Relaxed surfaces of Tm3O4F (R-3m)

Miller indices refer to the conventional cell with roughly a = 3.6 Å, c = 52.8 Å. A slab's termination, or an adsorbate's site, needn't be the most stable one. Unless it was free, the lattice is the bulk crystal's, which may come from another functional.

A (0001) slab (2 F, 8 O and 6 Tm atoms), relaxed in r2SCAN:
16
Lattice="3.6268 0 0 -1.8134 3.1409 0 0 0 31.5661" pbc="T T F"
F 0 0 7.629
Tm 1.813 1.047 8.732
O 0 2.094 9.317
O 1.813 1.047 10.969
Tm 0 2.094 11.549
O 0 0 12.96
Tm 1.813 1.047 14.371
O 0 2.094 14.947
O 1.813 1.047 16.62
Tm 0 2.094 17.195
O 0 0 18.606
Tm 1.813 1.047 20.017
O 0 2.094 20.597
O 1.813 1.047 22.249
Tm 0 2.094 22.834
F 0 0 23.937
